Relaxed point defects in Cu2SiTe3 (Cc)

Each is one defect in a periodic cell, named by the atoms that it adds and removes. Nearby atoms may have rearranged, and its site needn't be the most stable one. Unless it was free, the lattice is the bulk crystal's, which may come from another functional.

One Te vacancy (Cu16Si8Te23, charge -2), relaxed in r2SCAN+rVV10:
47
Lattice="-5.9621 -6.2662 6.7967 -5.9621 6.2662 6.7967 -8.4208 -6.2662 -6.844" pbc="T T T"
Cu -9.637 -7.368 -3.427
Cu -9.507 -3.142 -3.419
Te -10.737 -5.221 -2.622
Te -7.147 -3.236 -2.547
Cu -10.527 -9.032 -0.242
Cu -10.861 -5.112 -0.061
Si -14.325 -7.351 0.022
Cu -14.283 -3.21 -0.026
Cu -7.25 -3.111 -0.016
Si -3.539 -1.101 0.101
Si -11.01 -0.544 0.152
Te -11.934 -7.272 0.813
Te -8.429 -5.206 0.835
Te -4.831 -3.122 0.836
Te -11.911 -2.951 0.799
Te -8.492 -1.053 0.803
Si -11.928 1.031 3.037
Cu -11.981 -3.092 3.336
Cu -8.456 -1.01 3.349
Cu -12.051 -7.377 3.382
Cu -4.799 -3.101 3.366
Cu -8.367 3.081 3.416
Si -15.518 -5.308 3.451
Si -8.358 -5.208 3.461
Si -4.726 1.063 3.494
Te -5.914 -5.254 4.12
Te -16.761 -7.399 4.216
Te -13.11 -5.21 4.187
Te -16.788 -3.221 4.155
Te -9.573 -3.136 4.232
Te -6.035 -1.076 4.248
Te -9.611 1.045 4.247
Te -9.6 -7.372 4.252
Te -13.17 -1.025 4.26
Te -5.964 3.111 4.266
Cu -6.427 -5.238 6.545
Cu -13.209 -5.306 6.745
Cu -9.492 -3.201 6.768
Si -13.119 -1.107 6.849
Cu -9.618 1.059 6.787
Te -10.781 -5.218 7.649
Te -10.694 -1.098 7.593
Te -7.07 5.155 7.639
Te -14.309 -3.195 7.661
Te -7.098 -3.153 7.68
Te -7.177 1.051 7.667
Cu -10.731 -1.122 10.132

One Cu vacancy (Cu15Si8Te24, charge -1), relaxed in r2SCAN+rVV10:
47
Lattice="-5.9621 -6.2662 6.7967 -5.9621 6.2662 6.7967 -8.4208 -6.2662 -6.844" pbc="T T T"
Cu -9.692 -7.24 -3.461
Te -10.734 -5.035 -2.714
Te -7.328 -3.2 -2.667
Cu -10.856 -5.212 -0.162
Cu -14.366 -3.171 -0.059
Cu -7.189 -3.176 -0.132
Si -14.372 -7.373 0.035
Si -10.768 -1.062 0.02
Si -3.571 -1.086 0.082
Te -11.948 -7.312 0.749
Te -8.435 -5.207 0.826
Te -11.976 -3.134 0.817
Te -4.821 -3.148 0.813
Te -8.354 -1.083 0.771
Te -1.164 -1.069 0.812
Cu -12.079 -7.379 3.322
Cu -8.427 -1.056 3.321
Cu -11.949 -3.106 3.361
Cu -4.77 -3.111 3.359
Si -15.559 -5.203 3.469
Si -8.338 -5.205 3.471
Si -11.928 1.103 3.48
Si -4.716 1.069 3.507
Te -16.717 -7.413 4.209
Te -9.642 -7.344 4.236
Te -13.131 -5.213 4.165
Te -5.925 -5.21 4.225
Te -16.767 -3.101 4.191
Te -9.555 -3.136 4.245
Te -13.2 -1.062 4.227
Te -6.016 -1.068 4.244
Te -9.517 1.056 4.194
Te -5.978 3.133 4.241
Cu -13.21 -5.232 6.722
Cu -16.753 -3.164 6.734
Cu -9.619 1.032 6.749
Cu -6.087 -5.157 6.787
Cu -9.485 -3.178 6.792
Si -13.117 -1.085 6.864
Te -18.002 -5.202 7.627
Te -14.359 -3.148 7.615
Te -10.713 -1.084 7.614
Te -10.792 -5.206 7.653
Te -7.199 1.06 7.667
Te -7.151 -3.077 7.787
Cu -14.327 -3.101 10.159
Cu -10.729 -1.054 10.193

One Si vacancy (Cu16Si7Te24, charge -4), loosely relaxed in r2SCAN+rVV10:
47
Lattice="-5.9621 -6.2662 6.7967 -5.9621 6.2662 6.7967 -8.4208 -6.2662 -6.844" pbc="T T T"
Cu -9.665 -7.325 -3.477
Te -10.752 -5.178 -2.629
Te -7.242 -3.107 -2.523
Cu -14.354 -11.475 -0.016
Cu -10.946 -5.127 -0.026
Cu -14.266 -3.227 -0.027
Cu -7.139 -3.048 0.041
Si -14.302 -7.353 0.055
Si -3.531 -1.094 0.111
Te -11.901 -2.929 0.706
Te -11.891 -7.351 0.768
Te -8.449 -5.122 0.813
Te -8.46 -1.065 0.787
Te -4.744 -3.171 0.869
Cu -12.016 -3.137 3.205
Cu -12.043 -7.313 3.324
Cu -8.44 -1.052 3.288
Si -12.005 1.147 3.321
Cu -15.606 -9.261 3.356
Si -15.605 -5.308 3.402
Cu -4.761 -3.107 3.426
Si -8.353 -5.149 3.456
Si -4.74 1.08 3.486
Te -9.599 -7.326 4.238
Te -13.178 -5.195 4.158
Te -5.947 -5.225 4.227
Te -16.739 -3.169 4.217
Te -9.634 -3.116 4.221
Te -13.188 -1.058 4.216
Te -9.595 1.073 4.158
Te -5.968 3.144 4.232
Te -6.049 -1.065 4.264
Te -16.81 -7.262 4.363
Cu -13.189 -5.339 6.741
Cu -9.615 1.019 6.697
Cu -16.818 -3.281 6.796
Cu -9.528 -3.158 6.755
Si -13.184 -1.068 6.862
Te -17.909 -5.417 7.633
Te -10.774 -5.189 7.649
Te -14.359 -3.204 7.573
Te -7.144 -3.135 7.648
Te -10.747 -1.067 7.582
Te -7.192 1.049 7.59
Te -7.073 5.161 7.592
Cu -14.325 -3.119 10.125
Cu -10.711 -1.044 10.138

One Si vacancy (Cu16Si7Te24, charge -3, atomic moments summing to 0.8 μB), loosely relaxed in r2SCAN+rVV10:
47
Lattice="-5.9621 -6.2662 6.7967 -5.9621 6.2662 6.7967 -8.4208 -6.2662 -6.844" pbc="T T T"
Cu -9.654 -7.323 -3.482
Te -10.756 -5.188 -2.633
Te -7.246 -3.109 -2.536
Cu -14.35 -11.469 -0.021
Cu -10.945 -5.139 -0.032
Cu -14.257 -3.229 -0.021
Cu -7.172 -3.052 0.026
Si -14.33 -7.359 0.052
Si -3.528 -1.09 0.098
Te -11.865 -2.923 0.683
Te -11.915 -7.352 0.76
Te -8.458 -5.147 0.821
Te -8.459 -1.073 0.811
Te -4.773 -3.154 0.855
Cu -12.022 -3.146 3.179
Cu -12.046 -7.314 3.32
Cu -8.448 -1.045 3.32
Si -11.996 1.142 3.333
Cu -15.614 -9.273 3.353
Si -15.603 -5.302 3.415
Cu -4.753 -3.105 3.408
Si -8.342 -5.155 3.465
Si -4.745 1.079 3.48
Te -9.606 -7.332 4.233
Te -13.173 -5.192 4.157
Te -5.93 -5.219 4.227
Te -16.739 -3.158 4.214
Te -9.643 -3.119 4.212
Te -13.179 -1.066 4.215
Te -6.049 -1.072 4.247
Te -9.586 1.08 4.18
Te -5.955 3.154 4.245
Te -16.791 -7.27 4.37
Cu -13.209 -5.343 6.735
Cu -9.616 1.036 6.721
Cu -16.809 -3.265 6.789
Cu -9.543 -3.157 6.751
Si -13.166 -1.072 6.86
Te -17.904 -5.397 7.641
Te -10.789 -5.197 7.634
Te -14.356 -3.194 7.582
Te -7.161 -3.149 7.648
Te -10.731 -1.062 7.595
Te -7.19 1.056 7.609
Te -7.064 5.166 7.591
Cu -14.314 -3.117 10.134
Cu -10.703 -1.046 10.147

One interstitial Te atom (Cu16Si8Te25, charge -2), loosely relaxed in r2SCAN+rVV10:
49
Lattice="-5.9621 -6.2662 6.7967 -5.9621 6.2662 6.7967 -8.4208 -6.2662 -6.844" pbc="T T T"
Cu -9.79 -7.233 -3.541
Te -10.804 -5.126 -2.616
Te -7.143 -3.159 -2.635
Cu -10.951 -9.425 -0.17
Cu -6.858 -3.746 -0.176
Cu -11.128 -5.094 -0.115
Cu -14.237 -3.041 -0.058
Si -3.572 -1.048 0.039
Si -14.266 -7.337 0.122
Si -10.438 -1.075 0.074
Te -11.882 -7.312 0.801
Te -8.077 -1.427 0.821
Te -1.178 -1.041 0.794
Te -8.772 -5.267 0.936
Te -4.631 -3.124 0.928
Te -11.936 -2.961 0.901
Si -12.009 1.038 3.175
Cu -8.39 -1.183 3.33
Cu -15.514 -9.311 3.362
Cu -12.017 -7.266 3.354
Si -8.449 -5.194 3.45
Si -15.439 -5.221 3.472
Cu -4.776 -3.14 3.474
Cu -11.986 -3.038 3.461
Si -4.782 1.048 3.502
Cu -8.51 2.949 3.461
Te -5.985 -5.313 3.995
Te -16.721 -3.13 4.143
Te -13.341 -0.953 4.078
Te -9.606 -7.414 4.241
Te -9.679 0.852 4.165
Te -16.806 -7.305 4.279
Te -13.077 -5.177 4.318
Te -6.011 -1.103 4.333
Te -6.084 3.051 4.295
Te -9.601 -3.154 4.384
Si -12.635 0.078 6.409
Cu -5.981 -5.39 6.508
Cu -10.569 0.937 6.494
Cu -13.241 -5.429 6.867
Cu -9.24 -3.2 6.892
Te -17.989 -5.294 7.417
Te -12.32 -2.145 7.474
Te -10.744 -5.174 7.671
Te -6.831 -3.307 7.657
Te -6.917 1.157 7.725
Te -14.727 -3.533 7.756
Te -9.571 -0.874 7.954
Cu -11.422 -1.233 9.678

One interstitial Si atom (Cu16Si9Te24, charge +2), relaxed in r2SCAN+rVV10:
49
Lattice="-5.9621 -6.2662 6.7967 -5.9621 6.2662 6.7967 -8.4208 -6.2662 -6.844" pbc="T T T"
Cu -9.645 -7.337 -3.446
Te -10.776 -5.223 -2.639
Te -7.285 -3.107 -2.499
Cu -10.814 -5.208 -0.107
Si -14.437 -7.378 0.042
Cu -7.191 -3.153 0.027
Si -10.743 -1.174 -0.016
Si -3.535 -1.099 0.2
Te -11.958 -7.327 0.669
Te -8.432 -5.21 0.819
Te -12.005 -3.18 0.804
Te -8.359 -1.068 0.802
Te -4.806 -3.155 0.863
Si -10.677 -9.305 2.402
Cu -15.575 -9.403 3.312
Cu -11.924 -7.406 3.269
Cu -11.974 -3.074 3.335
Cu -8.394 -1.082 3.35
Si -8.289 -5.119 3.442
Cu -4.715 -3.103 3.394
Si -11.846 1.219 3.381
Si -15.507 -5.244 3.454
Si -4.768 1.075 3.484
Te -13.068 -5.245 4.109
Te -16.817 -7.374 4.173
Te -5.897 -5.209 4.16
Te -16.719 -3.169 4.234
Te -9.59 -3.125 4.22
Te -13.172 -0.992 4.192
Te -6.018 3.146 4.214
Te -5.995 -1.097 4.262
Te -9.444 1 4.278
Te -9.512 -7.229 4.364
Cu -13.158 -5.337 6.637
Cu -6.099 -5.283 6.669
Cu -9.548 -3.209 6.748
Cu -5.952 3.07 6.742
Cu -16.737 -3.301 6.793
Si -13.065 -1.01 6.794
Cu -9.597 1.05 6.811
Te -18.065 -5.381 7.506
Te -14.229 -3.195 7.505
Te -7.176 -3.205 7.633
Te -10.675 -1.094 7.565
Te -10.796 -5.218 7.661
Te -7.189 1.062 7.678
Te -7.077 5.155 7.656
Cu -14.396 -3.111 10.093
Cu -10.803 -1.074 10.098

Te in place of one Cu atom (Cu15Si8Te25, charge +1), loosely relaxed in r2SCAN+rVV10:
48
Lattice="-5.9621 -6.2662 6.7967 -5.9621 6.2662 6.7967 -8.4208 -6.2662 -6.844" pbc="T T T"
Cu -9.585 -7.301 -3.33
Cu -9.498 -3.116 -3.268
Te -10.753 -5.198 -2.617
Te -7.102 -3.143 -2.543
Cu -10.952 -5.246 -0.101
Cu -14.349 -3.182 -0.08
Cu -7.238 -3.237 -0.019
Si -3.622 -1.083 0.045
Si -14.34 -7.286 0.052
Si -10.715 -1.069 0.145
Te -11.951 -7.382 0.781
Te -8.571 -5.22 0.797
Te -11.989 -3.137 0.821
Te -4.83 -3.131 0.809
Te -8.299 -1.084 0.799
Te -1.238 -1.212 0.95
Cu -11.991 -7.316 3.326
Cu -11.937 -3.109 3.343
Cu -4.614 -2.961 3.32
Cu -8.38 -1.031 3.33
Si -15.475 -5.195 3.473
Si -8.308 -5.192 3.461
Te -5.778 -5.226 3.52
Si -11.81 1.061 3.536
Si -4.724 1.069 3.471
Te -9.571 -7.343 4.228
Te -13.073 -5.203 4.193
Te -9.541 -3.105 4.181
Te -5.954 3.133 4.237
Te -16.742 -7.322 4.312
Te -16.701 -3.13 4.268
Te -13.131 -1.066 4.264
Te -5.985 -1.073 4.259
Te -9.423 1.064 4.267
Te -6.73 -5.112 6.192
Cu -13.243 -5.217 6.724
Cu -9.667 -3.192 6.68
Cu -16.776 -3.255 6.819
Cu -9.608 1.048 6.795
Si -13.2 -1.057 6.882
Te -10.759 -1.092 7.509
Te -10.834 -5.208 7.644
Te -14.38 -3.152 7.637
Te -7.2 1.096 7.689
Te -17.973 -5.285 7.765
Te -7.439 -2.791 7.891
Cu -10.63 -1.223 10.056
Cu -14.299 -3.105 10.158

Cu in place of one Te atom (Cu17Si8Te23, charge -1), relaxed in r2SCAN+rVV10:
48
Lattice="-5.9621 -6.2662 6.7967 -5.9621 6.2662 6.7967 -8.4208 -6.2662 -6.844" pbc="T T T"
Cu -9.548 -3.178 -3.457
Cu -9.667 -7.426 -3.395
Te -10.756 -5.259 -2.608
Te -7.236 -3.099 -2.454
Cu -10.836 -5.248 -0.043
Cu -14.323 -3.262 -0.045
Si -10.98 -0.829 -0.01
Si -14.354 -7.381 0.055
Cu -7.253 -3.114 0.066
Si -3.521 -1.098 0.118
Te -11.948 -7.392 0.805
Te -11.935 -3.1 0.777
Te -8.503 -1.03 0.79
Te -8.416 -5.224 0.885
Te -4.818 -3.122 0.873
Si -12.02 1.262 3.181
Cu -11.986 -3.052 3.318
Cu -8.497 -1.008 3.337
Cu -12.038 -7.336 3.374
Si -15.548 -5.273 3.448
Cu -4.795 -3.096 3.403
Cu -8.374 3.085 3.376
Si -8.33 -5.219 3.517
Si -4.75 1.05 3.505
Te -16.79 -7.419 4.147
Te -5.881 -5.252 4.202
Te -13.123 -5.174 4.161
Te -9.58 -3.147 4.233
Te -13.182 -0.977 4.204
Te -9.661 1.072 4.195
Te -9.593 -7.376 4.271
Te -16.824 -3.243 4.285
Te -6.076 -1.072 4.264
Te -5.982 3.115 4.252
Cu -13.221 -5.286 6.719
Cu -5.984 -5.312 6.737
Cu -9.686 1.043 6.747
Cu -16.782 -3.251 6.811
Cu -9.493 -3.239 6.77
Si -13.142 -1.105 6.832
Te -14.366 -3.198 7.619
Te -7.075 -3.245 7.648
Te -10.712 -1.132 7.571
Cu -17.983 -5.319 7.726
Te -10.801 -5.235 7.655
Te -7.242 1.025 7.654
Te -7.036 5.122 7.679
Cu -10.778 -1.1 10.104

Cu in place of one Te atom (Cu17Si8Te23, charge -3), loosely relaxed in r2SCAN+rVV10:
48
Lattice="-5.9621 -6.2662 6.7967 -5.9621 6.2662 6.7967 -8.4208 -6.2662 -6.844" pbc="T T T"
Cu -9.582 -7.27 -3.632
Te -10.756 -5.217 -2.663
Te -7.192 -3.186 -2.506
Cu -13.265 -10.148 -0.613
Cu -10.99 -9.544 -0.136
Cu -10.857 -5.224 -0.108
Cu -14.4 -3.157 -0.008
Cu -7.236 -3.176 0.02
Si -14.369 -7.344 0.098
Si -3.521 -1.125 0.123
Si -11.001 -0.822 0.129
Te -1.076 -0.902 0.67
Te -11.945 -7.32 0.772
Te -8.448 -5.274 0.828
Te -11.973 -3.14 0.764
Te -8.491 -1.112 0.809
Te -4.846 -3.122 0.951
Si -11.978 1.096 3.152
Cu -15.477 -9.403 3.281
Cu -12.086 -7.354 3.336
Cu -11.987 -3.117 3.313
Cu -8.481 -1.009 3.361
Cu -8.42 3.08 3.388
Si -15.574 -5.237 3.458
Si -8.318 -5.248 3.473
Cu -4.773 -3.142 3.546
Si -4.764 1.057 3.484
Te -16.682 -3.068 4.11
Te -16.768 -7.402 4.199
Te -5.912 -5.306 4.247
Te -13.155 -5.211 4.201
Te -9.566 -3.176 4.208
Te -9.648 -7.382 4.27
Te -6.064 -1.067 4.294
Te -13.183 -1.041 4.25
Te -9.655 1.046 4.28
Te -6.014 3.102 4.252
Cu -13.286 -5.286 6.779
Cu -9.463 -3.251 6.754
Cu -9.725 1.03 6.839
Si -13.214 -1.248 6.861
Te -10.826 -5.242 7.638
Te -14.593 -3.275 7.646
Te -7.029 -3.271 7.567
Te -10.734 -1.202 7.592
Cu -17.857 -5.219 7.717
Te -7.259 1.071 7.688
Cu -10.744 -1.126 10.134

Cu in place of one Te atom (Cu17Si8Te23, charge -2, atomic moments summing to 0.5 μB), relaxed in r2SCAN+rVV10:
48
Lattice="-5.9621 -6.2662 6.7967 -5.9621 6.2662 6.7967 -8.4208 -6.2662 -6.844" pbc="T T T"
Cu -9.617 -7.385 -3.44
Cu -9.533 -3.165 -3.444
Te -10.75 -5.251 -2.618
Te -7.2 -3.122 -2.484
Cu -10.835 -5.264 -0.054
Cu -14.323 -3.254 -0.034
Cu -7.235 -3.14 0.041
Si -14.344 -7.349 0.063
Si -3.497 -1.077 0.108
Si -10.991 -0.846 0.064
Te -11.938 -7.394 0.788
Te -11.933 -3.149 0.786
Te -8.489 -1.069 0.799
Te -8.412 -5.251 0.863
Te -4.8 -3.104 0.863
Si -12.016 1.21 3.117
Cu -12 -3.05 3.329
Cu -8.491 -1.009 3.344
Cu -12.054 -7.316 3.353
Cu -4.771 -3.089 3.394
Cu -8.382 3.084 3.399
Si -15.564 -5.25 3.467
Si -8.324 -5.219 3.487
Si -4.747 1.057 3.502
Te -16.768 -7.411 4.193
Te -13.139 -5.171 4.184
Te -5.875 -5.247 4.175
Te -9.578 -3.155 4.228
Te -9.67 1.064 4.201
Te -9.602 -7.367 4.268
Te -16.783 -3.178 4.254
Te -6.066 -1.072 4.267
Te -13.167 -0.969 4.251
Te -5.985 3.115 4.257
Cu -5.978 -5.227 6.703
Cu -13.247 -5.28 6.754
Cu -16.892 -3.342 6.804
Cu -9.492 -3.228 6.768
Cu -9.703 1.033 6.758
Si -13.172 -1.194 6.864
Te -10.717 -1.147 7.595
Te -6.992 5.175 7.636
Cu -17.986 -5.307 7.687
Te -10.804 -5.224 7.654
Te -14.481 -3.242 7.657
Te -7.087 -3.201 7.655
Te -7.251 1.039 7.666
Cu -10.747 -1.115 10.131

Cu in place of one Si atom (Cu17Si7Te24, charge -3), relaxed in r2SCAN+rVV10:
48
Lattice="-5.9621 -6.2662 6.7967 -5.9621 6.2662 6.7967 -8.4208 -6.2662 -6.844" pbc="T T T"
Cu -9.666 -7.32 -3.493
Te -10.736 -5.176 -2.629
Te -7.233 -3.118 -2.541
Cu -10.886 -5.174 -0.056
Cu -14.338 -3.216 -0.055
Cu -7.124 -3.108 0.003
Cu -10.722 -1.05 0.032
Si -14.307 -7.344 0.06
Si -3.532 -1.09 0.101
Te -11.903 -7.334 0.784
Te -8.44 -5.141 0.812
Te -11.987 -3.085 0.787
Te -8.337 -1.073 0.827
Te -1.115 -1.09 0.789
Te -4.736 -3.167 0.859
Cu -15.568 -9.303 3.312
Cu -12.045 -7.313 3.332
Cu -12.023 -3.155 3.292
Cu -8.422 -1.057 3.339
Si -11.991 1.125 3.342
Si -15.589 -5.283 3.422
Cu -4.753 -3.1 3.411
Si -8.36 -5.157 3.456
Si -4.728 1.087 3.499
Te -9.608 -7.325 4.239
Te -13.184 -5.219 4.204
Te -5.948 -5.209 4.202
Te -16.74 -3.157 4.216
Te -9.631 -3.117 4.218
Te -13.198 -1.063 4.203
Te -9.58 1.07 4.151
Te -5.972 3.149 4.228
Te -16.819 -7.308 4.263
Te -6.019 -1.06 4.278
Cu -9.552 -3.148 6.75
Cu -9.622 1.013 6.689
Cu -13.174 -5.279 6.773
Cu -5.996 -5.209 6.774
Cu -16.764 -3.203 6.776
Si -13.175 -1.064 6.843
Te -17.973 -5.272 7.61
Te -14.352 -3.175 7.59
Te -7.162 -3.127 7.615
Te -10.759 -1.063 7.577
Te -7.21 1.043 7.61
Te -10.755 -5.192 7.663
Cu -14.329 -3.11 10.135
Cu -10.759 -1.034 10.128

Cu in place of one Si atom (Cu17Si7Te24, charge -2, atomic moments summing to 0.8 μB), relaxed in r2SCAN+rVV10:
48
Lattice="-5.9621 -6.2662 6.7967 -5.9621 6.2662 6.7967 -8.4208 -6.2662 -6.844" pbc="T T T"
Cu -9.66 -7.322 -3.493
Te -10.738 -5.185 -2.629
Te -7.236 -3.117 -2.549
Cu -10.881 -5.18 -0.061
Cu -14.35 -3.219 -0.05
Cu -7.142 -3.097 -0.006
Cu -10.743 -1.057 0.036
Si -14.32 -7.35 0.055
Si -3.535 -1.087 0.097
Te -11.913 -7.337 0.779
Te -8.441 -5.143 0.821
Te -4.753 -3.163 0.845
Te -11.985 -3.095 0.778
Te -8.348 -1.064 0.811
Te -1.113 -1.083 0.791
Cu -15.572 -9.318 3.306
Cu -12.044 -7.316 3.327
Cu -12.021 -3.156 3.293
Cu -8.419 -1.046 3.33
Si -15.589 -5.279 3.437
Cu -4.75 -3.101 3.396
Si -11.988 1.116 3.36
Si -8.354 -5.161 3.461
Si -4.732 1.089 3.492
Te -9.611 -7.329 4.24
Te -13.174 -5.22 4.198
Te -5.938 -5.205 4.202
Te -16.743 -3.149 4.218
Te -9.625 -3.102 4.201
Te -13.197 -1.071 4.217
Te -9.571 1.069 4.159
Te -5.965 3.161 4.24
Te -16.805 -7.327 4.268
Te -6.018 -1.065 4.26
Cu -9.557 -3.128 6.74
Cu -9.62 1.023 6.697
Cu -13.166 -5.282 6.767
Cu -5.988 -5.207 6.77
Cu -16.762 -3.2 6.775
Si -13.172 -1.07 6.86
Te -17.97 -5.265 7.625
Te -10.753 -5.18 7.648
Te -14.351 -3.187 7.597
Te -7.171 -3.14 7.61
Te -10.749 -1.054 7.59
Te -7.213 1.042 7.632
Cu -14.323 -3.108 10.142
Cu -10.752 -1.036 10.137

Si in place of one Cu atom (Cu15Si9Te24, charge +3), relaxed in r2SCAN+rVV10:
48
Lattice="-5.9621 -6.2662 6.7967 -5.9621 6.2662 6.7967 -8.4208 -6.2662 -6.844" pbc="T T T"
Cu -9.682 -7.369 -3.494
Te -10.77 -5.249 -2.596
Te -7.151 -3.094 -2.579
Cu -14.347 -3.165 -0.071
Si -14.295 -7.26 0.027
Cu -10.805 -5.18 -0.036
Cu -7.231 -3.157 -0.038
Si -10.728 -1.13 0.145
Si -3.586 -1.086 0.063
Te -11.886 -7.335 0.728
Te -11.997 -3.154 0.849
Te -4.836 -3.144 0.799
Te -8.328 -1.053 0.807
Te -1.179 -1.103 0.812
Te -8.405 -5.214 0.867
Si -15.518 -9.402 3.288
Cu -12.029 -7.263 3.267
Cu -4.79 -3.104 3.324
Si -15.456 -5.13 3.356
Cu -11.909 -3.082 3.381
Cu -8.442 -1.024 3.353
Si -11.939 0.963 3.414
Si -4.824 1.12 3.438
Si -8.343 -5.186 3.495
Te -16.815 -7.27 4.196
Te -9.629 -7.334 4.232
Te -13.091 -5.176 4.176
Te -5.924 -5.188 4.226
Te -16.813 -3.184 4.204
Te -6.012 -1.075 4.241
Te -9.553 1.094 4.185
Te -9.538 -3.105 4.27
Te -13.24 -1.101 4.254
Te -5.994 3.172 4.252
Cu -13.245 -5.207 6.714
Cu -16.714 -3.191 6.732
Cu -9.648 1.055 6.721
Cu -5.981 -5.307 6.761
Cu -9.591 -3.171 6.805
Si -13.119 -1.091 6.889
Te -17.963 -5.218 7.604
Te -10.831 -5.211 7.629
Te -7.156 -3.2 7.569
Te -14.357 -3.142 7.627
Te -10.713 -1.046 7.599
Te -7.221 1.094 7.601
Cu -10.812 -1.043 10.133
Cu -14.331 -3.09 10.153

Si in place of one Cu atom (Cu15Si9Te24, charge +1), relaxed in r2SCAN+rVV10:
48
Lattice="-5.9621 -6.2662 6.7967 -5.9621 6.2662 6.7967 -8.4208 -6.2662 -6.844" pbc="T T T"
Cu -9.631 -7.299 -3.509
Te -10.782 -5.208 -2.67
Te -7.184 -3.142 -2.569
Cu -10.965 -5.242 -0.152
Si -14.317 -7.32 0.014
Cu -7.184 -3.181 -0.039
Si -3.618 -1.035 0.027
Si -10.72 -1.105 0.12
Te -8.538 -5.209 0.672
Te -1.16 -0.985 0.744
Te -11.936 -7.379 0.773
Te -12.009 -3.149 0.827
Te -4.788 -3.114 0.844
Te -8.313 -1.088 0.824
Te -11.83 1.031 1.138
Cu -15.534 -9.394 3.326
Cu -12.057 -7.314 3.318
Si -8.569 -5.184 3.271
Cu -12.007 -3.079 3.361
Cu -4.763 -3.095 3.383
Cu -8.434 -1.025 3.36
Si -15.507 -5.205 3.495
Si -4.756 1.08 3.458
Si -11.762 1.074 3.71
Te -6.147 -5.2 3.867
Te -9.651 -7.357 4.201
Te -13.108 -5.197 4.206
Te -16.755 -3.125 4.188
Te -9.622 -3.102 4.192
Te -6.015 -1.069 4.245
Te -5.974 3.139 4.239
Te -16.8 -7.334 4.255
Te -13.187 -1.039 4.274
Te -9.373 1.077 4.395
Si -5.789 -5.167 6.454
Cu -13.257 -5.223 6.735
Cu -16.748 -3.219 6.73
Cu -9.582 -3.21 6.711
Cu -5.964 3.122 6.773
Si -13.144 -1.097 6.883
Cu -9.584 1.03 6.908
Te -10.851 -5.192 7.63
Te -7.197 -3.156 7.605
Te -14.378 -3.149 7.641
Te -10.718 -1.107 7.61
Te -7.178 1.059 7.721
Cu -14.313 -3.108 10.166
Cu -10.782 -1.061 10.16

Si in place of one Cu atom (Cu15Si9Te24, charge +2, atomic moments summing to 0.6 μB), relaxed in r2SCAN+rVV10:
48
Lattice="-5.9621 -6.2662 6.7967 -5.9621 6.2662 6.7967 -8.4208 -6.2662 -6.844" pbc="T T T"
Cu -9.65 -7.313 -3.505
Te -10.74 -5.18 -2.639
Te -7.097 -3.158 -2.597
Cu -10.805 -5.168 -0.075
Cu -7.201 -3.168 -0.054
Si -14.298 -7.285 0.024
Cu -14.373 -3.2 -0.045
Si -3.578 -1.092 0.056
Si -10.753 -1.089 0.154
Te -11.888 -7.314 0.731
Te -8.405 -5.214 0.841
Te -12.001 -3.149 0.841
Te -4.817 -3.149 0.814
Te -8.333 -1.075 0.793
Te -1.17 -1.105 0.801
Si -15.505 -9.251 3.263
Cu -12.024 -7.294 3.271
Cu -4.775 -3.113 3.346
Cu -8.413 -1.059 3.342
Si -15.513 -5.143 3.445
Cu -11.955 -3.111 3.373
Si -4.786 1.111 3.443
Si -8.374 -5.173 3.471
Si -11.868 0.964 3.452
Te -9.623 -7.335 4.221
Te -13.117 -5.216 4.185
Te -5.962 -5.191 4.191
Te -16.787 -3.105 4.198
Te -9.578 -3.108 4.248
Te -13.219 -1.094 4.246
Te -5.991 -1.073 4.243
Te -9.481 1.057 4.206
Te -6.009 3.134 4.27
Te -17.016 -7.112 4.352
Cu -5.953 -5.337 6.727
Cu -13.236 -5.221 6.724
Cu -16.725 -3.174 6.73
Cu -9.628 1.041 6.742
Cu -9.561 -3.194 6.783
Si -13.117 -1.1 6.874
Te -7.116 -3.22 7.494
Te -10.818 -5.217 7.631
Te -14.358 -3.149 7.621
Te -10.704 -1.077 7.581
Te -17.958 -5.2 7.653
Te -7.222 1.053 7.669
Cu -14.332 -3.101 10.145
Cu -10.93 -1.069 10.092
